Relaxed point defects in BeGeSb2 (I-42d)

Each is one defect in a periodic cell, named by the atoms that it adds and removes. Nearby atoms may have rearranged, and its site needn't be the most stable one. Unless it was free, the lattice is the bulk crystal's, which may come from another functional.

One interstitial Ag atom (AgBe32Ge32Sb64, charge +1), loosely relaxed in r2SCAN+rVV10:
129
Lattice="11.6911 11.6911 0 -11.6911 11.6911 0 0 11.6911 11.744" pbc="T T T"
Ge -2.913 8.76 0.002
Ge 2.921 8.764 0.003
Be 5.828 11.724 0.003
Ge 2.919 14.613 0.01
Ge 8.781 14.605 0.007
Sb -1.276 10.233 1.449
Sb 4.56 10.233 1.448
Sb 4.595 16.058 1.439
Ag -1.304 18.975 1.448
Sb -1.307 21.98 1.423
Sb -1.273 4.387 1.451
Sb -4.553 7.305 1.484
Sb 1.28 7.306 1.483
Sb -7.093 10.255 1.457
Sb 1.287 13.144 1.486
Sb 7.134 13.15 1.482
Sb -10.401 13.16 1.478
Sb -4.559 13.154 1.491
Sb -1.3 16.011 1.471
Sb -7.129 16.077 1.452
Sb -4.591 18.998 1.489
Sb 1.494 18.998 1.473
Be 0.001 2.936 2.932
Ge 2.916 5.836 2.935
Be -5.837 8.78 2.934
Be -0.001 8.784 2.932
Be 5.832 8.794 2.939
Ge -2.92 11.682 2.935
Ge 2.927 11.684 2.943
Be -5.876 14.609 2.931
Be 5.857 14.618 2.934
Ge 8.773 17.528 2.937
Be 0.038 20.47 2.922
Ge 2.913 23.369 2.927
Be 0.015 14.603 2.954
Ge -2.999 17.463 3.01
Ge 3.002 17.481 2.991
Ge -2.938 23.387 2.962
Sb -1.457 7.483 4.4
Sb -4.38 10.045 4.404
Sb 1.462 10.045 4.4
Sb -7.324 13.311 4.406
Sb -1.462 13.319 4.409
Sb 4.397 13.325 4.403
Sb -10.231 15.889 4.404
Sb 1.466 15.879 4.408
Sb 7.314 15.888 4.4
Sb -7.31 19.17 4.399
Sb 4.419 19.172 4.427
Sb -4.392 21.734 4.406
Sb 1.455 21.732 4.398
Sb -1.453 25.022 4.408
Sb -4.456 15.832 4.465
Sb -1.466 19.141 4.459
Be -2.912 8.784 5.866
Be 2.934 8.79 5.864
Ge 0.013 11.688 5.874
Be -8.766 14.629 5.87
Be -2.911 14.618 5.882
Be 2.942 14.626 5.871
Be 8.777 14.631 5.869
Ge -11.688 17.533 5.871
Ge -5.862 17.54 5.895
Ge 0.031 17.508 5.902
Ge 5.871 17.525 5.888
Be -2.928 20.493 5.878
Be 2.923 20.466 5.859
Ge -5.84 23.377 5.882
Ge 0.003 23.373 5.871
Ge 5.846 23.372 5.87
Sb -1.637 10.236 7.345
Sb -4.215 13.153 7.323
Sb 1.652 13.157 7.321
Sb -10.038 19 7.309
Sb -4.19 18.995 7.321
Sb 1.656 19.001 7.333
Sb 7.499 19.007 7.329
Sb 4.188 21.923 7.338
Sb -4.195 24.847 7.323
Sb 1.643 24.841 7.318
Sb -7.496 16.071 7.368
Sb -1.636 16.066 7.365
Sb 4.213 16.077 7.356
Sb -7.48 21.917 7.357
Sb -1.634 21.921 7.358
Sb -1.637 27.766 7.353
Ge 0.028 8.788 8.782
Be -2.916 11.716 8.793
Be 2.935 11.714 8.8
Ge 0.009 14.604 8.81
Be -2.918 17.549 8.808
Be 2.93 17.548 8.811
Be 8.756 17.536 8.8
Be -8.772 17.561 8.806
Ge 0.002 20.449 8.81
Ge 5.818 20.449 8.787
Ge -5.825 20.46 8.799
Be -2.921 23.396 8.804
Be 2.916 23.396 8.803
Ge -5.844 26.297 8.804
Ge -0.003 26.292 8.801
Ge 5.841 26.3 8.818
Sb 7.24 22.154 10.213
Sb -1.458 30.535 10.221
Sb -1.459 12.972 10.269
Sb -4.372 16.245 10.276
Sb 1.469 16.249 10.275
Sb -7.276 18.81 10.251
Sb -1.456 18.811 10.275
Sb 4.384 18.816 10.282
Sb -10.217 22.111 10.266
Sb -4.37 22.096 10.277
Sb 1.463 22.095 10.273
Sb -7.296 24.66 10.275
Sb -1.457 24.655 10.271
Sb 4.366 24.668 10.275
Sb -4.389 27.943 10.273
Sb 1.465 27.936 10.262
Be 0.027 11.727 11.723
Be 0.01 17.549 11.739
Be 5.845 17.545 11.739
Be -5.826 17.554 11.739
Ge -8.68 20.507 11.686
Ge 8.692 20.521 11.674
Be -5.821 23.41 11.737
Be 0.008 23.397 11.74
Ge -8.757 26.3 11.74
Ge -2.94 26.283 11.722
Be 0.057 29.229 11.738
